Relaxed point defects in CdIn2SnAs4 (I-42m)

Each is one defect in a periodic cell, named by the atoms that it adds and removes. Nearby atoms may have rearranged, and its site needn't be the most stable one. Unless it was free, the lattice is the bulk crystal's, which may come from another functional.

In in place of one Sn atom (As64Cd16In33Sn15, charge -1), relaxed in r2SCAN:
128
Lattice="0 -12.2567 -12.1149 -12.2567 0 -12.1149 12.2567 0 -12.1149" pbc="T T T"
Cd 0.002 -12.253 -36.32
As 1.525 -10.733 -31.788
Sn -6.106 -12.253 -30.292
In 0.006 -12.255 -30.29
Cd -3.035 -9.209 -30.264
Cd 3.053 -9.208 -30.294
Sn 0.006 -6.144 -30.293
As -1.511 -10.746 -28.779
As 4.607 -10.747 -28.77
As 1.516 -7.654 -28.77
In -9.186 -12.249 -27.255
In -3.049 -12.22 -27.267
In -6.114 -9.188 -27.262
In -0.032 -9.213 -27.267
In 6.127 -9.197 -27.261
In -3.061 -6.14 -27.259
In 3.062 -6.136 -27.258
In -0.001 -3.066 -27.254
As -4.592 -10.719 -25.729
As 1.554 -10.71 -25.748
As 7.677 -10.707 -25.736
As -1.532 -7.669 -25.73
As 4.588 -7.674 -25.735
As 1.55 -4.582 -25.737
Cd 6.134 -12.249 -24.222
Sn -3.068 -9.188 -24.244
Sn 3.064 -9.2 -24.24
Cd -6.126 -6.129 -24.226
Cd 0.01 -6.13 -24.226
Cd 6.131 -6.128 -24.223
Sn -3.067 -3.072 -24.228
As -7.667 -10.711 -22.731
As -1.546 -10.706 -22.732
As 4.586 -10.703 -22.719
As 10.711 -10.698 -22.709
As -4.579 -7.679 -22.717
As 1.557 -7.681 -22.723
As 7.683 -7.678 -22.725
As -1.539 -4.588 -22.732
As 4.582 -4.577 -22.724
As 1.555 -1.552 -22.711
In -3.065 -12.253 -21.206
In -9.209 -12.216 -21.191
In -12.213 -9.206 -21.188
In -6.137 -9.189 -21.199
In -0.001 -9.188 -21.204
In 6.143 -9.197 -21.195
In -9.188 -6.139 -21.199
In -3.064 -6.12 -21.203
In 3.063 -6.123 -21.198
In 9.201 -6.134 -21.196
In -6.118 -3.063 -21.203
In 6.121 -3.057 -21.195
In -0.034 -3.048 -21.193
In -3.04 -0.034 -21.191
As -4.612 -10.737 -19.681
As 1.524 -10.735 -19.683
As 7.668 -10.741 -19.688
As 10.746 -7.658 -19.688
As -7.648 -7.649 -19.664
As -1.52 -7.641 -19.679
As 4.616 -7.645 -19.685
As -4.608 -4.609 -19.672
As 1.52 -4.596 -19.692
As 7.648 -4.61 -19.686
As -1.514 -1.519 -19.676
As 4.595 -1.513 -19.688
Cd -3.067 -9.189 -18.168
Cd 3.069 -9.185 -18.168
Sn -6.125 -6.128 -18.178
Sn 0.001 -6.109 -18.181
Sn 6.133 -6.129 -18.175
Cd -9.184 -3.064 -18.167
Cd 9.191 -3.068 -18.167
Cd -3.05 -3.046 -18.197
Cd 3.046 -3.046 -18.15
Sn 6.115 0 -18.179
As -1.514 -10.741 -16.664
As 4.622 -10.739 -16.668
As -4.611 -7.639 -16.659
As 1.516 -7.632 -16.667
As 7.654 -7.647 -16.681
As -7.64 -4.617 -16.66
As -1.513 -4.599 -16.663
As 4.614 -4.611 -16.683
As 10.745 -4.62 -16.667
As -4.598 -1.513 -16.659
As 1.519 -1.513 -16.663
As 7.64 -1.515 -16.666
In 0.036 -3.047 -15.156
In 0.006 -9.187 -15.141
In -3.057 -6.115 -15.148
In 3.069 -6.115 -15.147
In -6.119 -3.059 -15.149
In 6.123 -3.07 -15.146
In 3.056 -0.038 -15.15
In 9.191 -0.002 -15.139
As 1.548 -10.707 -13.614
As -1.545 -7.67 -13.626
As 4.588 -7.67 -13.634
As -4.583 -4.581 -13.62
As 1.537 -4.59 -13.617
As 7.676 -4.587 -13.63
As -7.669 -1.547 -13.625
As -1.546 -1.548 -13.636
As 4.6 -1.539 -13.613
As 10.714 -1.544 -13.613
Sn -3.053 -9.196 -12.116
Sn 3.075 -9.184 -12.115
Cd -0.005 -6.126 -12.11
Sn -9.194 -3.056 -12.116
Sn -3.056 -3.057 -12.125
Sn 3.073 -3.072 -12.13
Cd -6.128 -0.006 -12.109
Cd 0.003 0 -12.131
As 1.545 -7.669 -10.619
As -1.55 -4.577 -10.606
As 4.582 -4.58 -10.601
As -4.578 -1.554 -10.607
As 1.554 -1.552 -10.618
As 7.676 -1.542 -10.615
In 0.007 -3.066 -9.089
In 3.07 -0.003 -9.09
As 1.526 -4.612 -7.563
As -1.52 -1.52 -7.567
As 4.62 -1.515 -7.564
Sn 0.004 0.001 -6.064
As 1.52 -1.514 -4.546
